Relaxed structures: P4/nmm NdOCl(001) on I-42d MgGeP2(001)

2 cells of NdOCl(001) on 1 of MgGeP2(001), with [1-10] along [100]; the film is strained by +0.8% and +0.8% in the plane and −0.8% along its normal. The learned potential PET-MAD placed the film on the substrate, for up to three pairs of terminations. DFT then relaxed up to 6 Å on each side of the interface, with the rest of the substrate held and the rest of the film rigid, and the same atoms of each slab alone.

The interface (12 Cl, 7 Ge, 7 Mg, 12 Nd, 12 O and 14 P atoms), relaxed in r2SCAN+rVV10:
64
Lattice="5.7457 0 0 0 5.7457 0 0 0 51.84" pbc="T T F"
P 1.785 5.027 6.532
Mg 2.581 3.058 7.823
Ge 0.434 5.415 8.175
P 4.481 4.212 9.211
P 1.267 1.479 9.315
Mg 2.942 0.008 10.56
Ge 5.731 2.866 10.673
P 1.465 4.161 11.924
P 4.308 1.596 11.973
Mg 0 0 13.274
Ge 2.873 2.873 13.274
P 1.61 1.436 14.597
P 4.136 4.309 14.597
Ge 2.873 0 15.921
Mg 0 2.873 15.921
P 4.309 1.263 17.244
P 1.436 4.483 17.244
Ge 0 0 18.567
Mg 2.873 2.873 18.567
P 1.329 1.378 19.934
P 4.459 4.322 19.878
Ge 5.72 2.848 21.145
Mg 2.907 5.679 21.392
P 4.226 1.762 22.521
P 1.159 4.168 22.74
Ge 3.502 3.676 23.683
Mg 0.335 0.619 23.833
P 1.467 2.836 24.448
Cl 0.879 0.038 26.28
Cl 4.086 2.706 26.535
Nd 1.088 2.826 27.728
Nd 3.991 5.708 27.819
O 2.519 1.377 28.933
O 2.522 4.272 28.905
O 5.418 1.375 28.985
O 5.418 4.27 28.951
Nd 3.962 2.827 30.094
Nd 1.106 5.694 30.138
Cl 1.097 2.824 31.439
Cl 3.97 5.697 31.439
Cl 3.969 2.824 33.16
Cl 1.097 5.696 33.16
Nd 1.095 2.824 34.486
Nd 3.968 5.697 34.486
O 2.532 1.388 35.657
O 5.403 1.388 35.656
O 2.53 4.261 35.656
O 5.405 4.261 35.657
Nd 3.969 2.826 36.827
Nd 1.096 5.699 36.827
Cl 1.097 2.824 38.153
Cl 3.97 5.697 38.153
Cl 3.969 2.824 39.873
Cl 1.097 5.696 39.873
Nd 1.097 2.826 41.258
Nd 3.97 5.699 41.258
O 2.535 1.388 42.483
O 5.407 1.389 42.481
O 2.534 4.262 42.481
O 5.408 4.261 42.483
Nd 3.971 2.828 43.712
Nd 1.098 5.701 43.712
Cl 1.097 2.822 45.14
Cl 3.97 5.695 45.14

The strained slab of P4/nmm NdOCl(001) alone (12 Cl, 12 Nd and 12 O atoms), relaxed in r2SCAN+rVV10:
36
Lattice="5.7457 0 0 0 5.7457 0 0 0 32" pbc="T T F"
Cl 3.968 2.839 6.699
Cl 1.095 5.711 6.699
Nd 1.094 2.841 8.112
Nd 3.966 5.714 8.112
O 2.53 1.404 9.281
O 5.403 1.404 9.281
O 2.53 4.277 9.281
O 5.403 4.277 9.281
Nd 3.967 2.84 10.451
Nd 1.094 5.713 10.451
Cl 1.094 2.84 11.783
Cl 3.967 5.713 11.783
Cl 3.966 2.839 13.503
Cl 1.093 5.712 13.503
Nd 1.092 2.84 14.829
Nd 3.965 5.713 14.829
O 2.529 1.404 16
O 5.4 1.403 16
O 2.527 4.276 16
O 5.402 4.277 16
Nd 3.966 2.842 17.17
Nd 1.093 5.715 17.17
Cl 1.094 2.84 18.496
Cl 3.967 5.713 18.496
Cl 3.966 2.839 20.217
Cl 1.093 5.712 20.217
Nd 1.094 2.841 21.602
Nd 3.966 5.714 21.602
O 2.532 1.404 22.827
O 5.404 1.405 22.825
O 2.531 4.278 22.825
O 5.405 4.277 22.827
Nd 3.968 2.844 24.055
Nd 1.095 5.716 24.055
Cl 1.094 2.837 25.483
Cl 3.967 5.71 25.483
